Relaxed surfaces of CaY2Te4 (R-3m)

Miller indices refer to the conventional cell with roughly a = 4.4 Å, c = 42.4 Å. A slab's termination, or an adsorbate's site, needn't be the most stable one. Unless it was free, the lattice is the bulk crystal's, which may come from another functional.

A (0001) slab (1 Ca, 4 Te and 2 Y atoms), relaxed in r2SCAN+rVV10:
7
Lattice="4.3989 0 0 -2.1994 3.8096 0 0 0 26.0977" pbc="T T F"
Te 0 0 7.651
Y 0 2.54 9.196
Te 2.199 1.27 11.189
Ca 0 0 13.049
Te 0 2.54 14.908
Y 2.199 1.27 16.902
Te 0 0 18.446
